Relaxed structures: Pm-3m PrHg(111) on R-3m Cs2O(0001)

4 cells of PrHg(111) on 7 of Cs2O(0001), with [1-10] along [41-50]; the film is strained by +1.6% and +1.6% in the plane and −1.1% along its normal. The learned potential PET-MAD placed the film on the substrate, for up to three pairs of terminations. DFT then relaxed up to 6 Å on each side of the interface, with the rest of the substrate held and the rest of the film rigid, and the same atoms of each slab alone.

The interface (42 Cs, 24 Hg, 21 O and 24 Pr atoms), relaxed in r2SCAN+rVV10:
111
Lattice="-2.0773 10.7941 0 -8.3093 -7.1961 0 0 0 44.8" pbc="T T F"
Cs -6.226 -3.596 6.925
Cs -8.304 0.002 6.925
Cs -4.149 0.002 6.925
Cs -10.381 3.6 6.925
Cs -6.226 3.6 6.925
Cs -2.072 3.6 6.925
Cs -4.149 7.198 6.925
O -8.311 -4.782 8.475
O -6.233 -1.184 8.475
O -2.079 -1.184 8.475
O -8.311 2.414 8.475
O -4.156 2.414 8.475
O -6.233 6.012 8.475
O -2.079 6.012 8.475
Cs -8.302 -2.397 9.942
Cs -4.147 -2.397 9.942
Cs -6.225 1.201 9.942
Cs -2.07 1.201 9.942
Cs -8.302 4.799 9.942
Cs -4.147 4.799 9.942
Cs -2.07 8.397 9.942
Cs -8.309 -4.797 13.257
Cs -6.232 -1.199 13.257
Cs -2.077 -1.199 13.257
Cs -8.309 2.399 13.257
Cs -4.155 2.399 13.257
Cs -6.232 5.997 13.257
Cs -2.077 5.997 13.257
O -8.309 -2.399 14.774
O -4.155 -2.399 14.774
O -6.232 1.199 14.774
O -2.077 1.199 14.774
O -8.309 4.797 14.774
O -4.155 4.797 14.774
O -2.077 8.395 14.774
Cs -6.232 -3.598 16.291
Cs -8.309 0 16.291
Cs -4.155 0 16.291
Cs 0 0 16.291
Cs -6.232 3.598 16.291
Cs -2.077 3.598 16.291
Cs -4.155 7.196 16.291
Cs -4.174 -2.421 19.572
Cs -6.256 1.195 19.613
Cs -2.074 1.232 19.574
Cs -8.292 4.82 19.612
Cs -4.135 4.774 19.613
Cs -2.04 8.383 19.581
Cs -8.304 -2.4 19.666
O -8.305 -7.185 21.003
O -4.155 -0.008 20.996
O -4.142 7.195 21
O -6.205 -3.604 21.099
O -8.309 0.018 21.106
O -6.23 3.597 21.077
O -2.087 3.585 21.099
Cs -2.072 -1.2 22.519
Cs -4.167 2.373 22.644
Cs -6.192 5.991 22.648
Cs -8.353 -4.832 22.68
Cs -6.17 -1.241 22.677
Cs -8.304 2.425 22.655
Cs -2.063 6.052 22.686
Hg -6.197 -4.858 25.974
Hg -2.039 -1.267 26.044
Hg -7.23 0.546 25.977
Hg -3.078 4.143 25.974
Pr -8.27 -2.449 26.857
Pr -4.113 1.153 26.863
Pr -9.303 2.948 26.866
Pr -5.157 6.536 26.868
Hg -5.157 -1.86 27.781
Hg -1.001 1.735 27.796
Hg -6.193 3.532 27.809
Hg -2.042 7.133 27.787
Pr -6.193 -4.823 29.067
Pr -2.033 -1.233 29.088
Pr -7.221 0.554 29.067
Pr -3.058 4.172 29.066
Hg -8.259 -2.427 30.074
Hg -4.107 1.179 30.07
Hg -9.293 2.971 30.072
Hg -5.146 6.562 30.075
Pr -5.144 -1.824 31.159
Pr -0.989 1.774 31.159
Pr -6.182 3.573 31.159
Pr -2.028 7.171 31.159
Hg -6.182 -4.822 32.251
Hg -2.028 -1.224 32.251
Hg -7.221 0.575 32.251
Hg -3.066 4.173 32.251
Pr -8.264 -2.425 33.386
Pr -4.109 1.173 33.386
Pr -9.302 2.972 33.386
Pr -5.148 6.57 33.386
Hg -5.147 -1.823 34.556
Hg -0.992 1.775 34.556
Hg -6.186 3.574 34.556
Hg -2.031 7.172 34.556
Pr -6.192 -4.829 35.643
Pr -2.037 -1.231 35.643
Pr -7.231 0.568 35.643
Pr -3.076 4.166 35.643
Hg -8.27 -2.436 36.951
Hg -4.115 1.162 36.951
Hg -9.308 2.961 36.951
Hg -5.154 6.559 36.951
Pr -5.155 -1.841 37.721
Pr -1.001 1.757 37.721
Pr -6.194 3.556 37.721
Pr -2.039 7.154 37.721

The strained slab of Pm-3m PrHg(111) alone (24 Hg and 24 Pr atoms), relaxed in r2SCAN+rVV10:
48
Lattice="-2.0773 10.7941 0 -8.3093 -7.1961 0 0 0 25.6" pbc="T T F"
Hg -6.2 -4.867 7.016
Hg -2.045 -1.269 7.016
Hg -7.239 0.53 7.016
Hg -3.084 4.128 7.016
Pr -8.277 -2.467 7.868
Pr -4.123 1.131 7.868
Pr -9.316 2.929 7.868
Pr -5.161 6.528 7.868
Hg -5.162 -1.87 8.836
Hg -1.007 1.728 8.836
Hg -6.2 3.527 8.836
Hg -2.046 7.125 8.836
Pr -6.193 -4.842 10.086
Pr -2.039 -1.244 10.086
Pr -7.232 0.555 10.086
Pr -3.077 4.153 10.086
Hg -8.267 -2.432 11.078
Hg -4.112 1.166 11.078
Hg -9.306 2.965 11.078
Hg -5.151 6.563 11.078
Pr -5.154 -1.836 12.193
Pr -0.999 1.762 12.193
Pr -6.193 3.561 12.193
Pr -2.038 7.159 12.193
Hg -6.193 -4.834 13.285
Hg -2.038 -1.236 13.285
Hg -7.231 0.563 13.285
Hg -3.077 4.161 13.285
Pr -8.274 -2.437 14.419
Pr -4.119 1.161 14.419
Pr -9.312 2.96 14.419
Pr -5.158 6.558 14.419
Hg -5.157 -1.835 15.589
Hg -1.003 1.763 15.589
Hg -6.196 3.562 15.589
Hg -2.041 7.16 15.589
Pr -6.202 -4.841 16.677
Pr -2.048 -1.243 16.677
Pr -7.241 0.556 16.677
Pr -3.086 4.154 16.677
Hg -8.28 -2.448 17.985
Hg -4.125 1.15 17.985
Hg -9.319 2.949 17.985
Hg -5.164 6.547 17.985
Pr -5.166 -1.853 18.755
Pr -1.011 1.745 18.755
Pr -6.205 3.544 18.755
Pr -2.05 7.142 18.755
